CaPt3Si (I4mm)

The starting structure is a guess, made by putting other elements into another crystal's structure, and relaxing or resizing it with learned potentials.

The geometry is from r2SCAN (our DFT code, 500 eV cutoff) under symmetry constraints. Values from the hybrid HSE06 (our DFT code), PBEsol (our DFT code) and the machine-learned potential SevenNet-l3i5 follow a separate relaxation.

Computing times, on virtual CPUs of a shared AMD EPYC server
Method | k-points | One run
r2SCAN (our DFT code) | 10×10×10 | 58 s on 1 CPU
r2SCAN (VASP) | 10×10×10 | not given
PBEsol (our DFT code) | 10×10×10 | 39 s on 1 CPU
r2SCAN+SOC (our DFT code) | 10×10×10 | 1.9 min on 1 CPU
HSE03 (our DFT code) | 10×10×10 | 68 s on 8 CPUs
HSE06 (our DFT code) | 10×10×10 | 66 s on 8 CPUs
SevenNet-l3i5 | n/a | under 1 s on 1 CPU
One run is the wall time to compute the 5-atom cell from scratch, at fixed geometry with those k-points, plus any analysis of its bands, orbitals and charges, which differs between methods.

HSE06 tends to make a metal's bands too wide and its moments too large, so a GGA is often nearer to measurement. The density of states is a broadened average over interpolated bands, and can be 20% or more from the value at the Fermi level itself.

The crystal is tetragonal (I4mm). Its primitive cell in POSCAR format:
CaPt3Si
1.0
-4.0507 0 0
0 4.0507 0
2.0254 -2.0254 -5.4179
Si Ca Pt
1 1 3
Direct
0.3664 0.3664 0.7329
0.9976 0.9976 0.9952
0.574 0.574 0.148
0.7514 0.2514 0.5028
0.2514 0.7514 0.5028

Property | Method and value
Formation energy (eV/atom) | r2SCAN gives −1.017, HSE06 gives −1.048, PBEsol gives −0.926, SevenNet-l3i5 gives −0.934
Volume per atom (Å³) | r2SCAN gives 17.78, HSE06 gives 17.76, PBEsol gives 17.47, SevenNet-l3i5 gives 18.04
Bulk modulus (GPa) | PBEsol gives 159, SevenNet-l3i5 gives 136
Density of states at E_F (states/eV per atom) | r2SCAN gives 0.24, HSE06 gives 0.19, PBEsol gives 0.27
Shear modulus (GPa) | PBEsol gives 60, SevenNet-l3i5 gives 38
Debye temperature from elasticity (K) | PBEsol gives 282, SevenNet-l3i5 gives 228
Highest phonon at Γ (cm⁻¹) | HSE06 gives 476, PBEsol gives 477, SevenNet-l3i5 gives 444

It has no band gap in r2SCAN. It has none in HSE03 or HSE06 either.

At 0 K, PBEsol finds no imaginary vibration at the zone centre.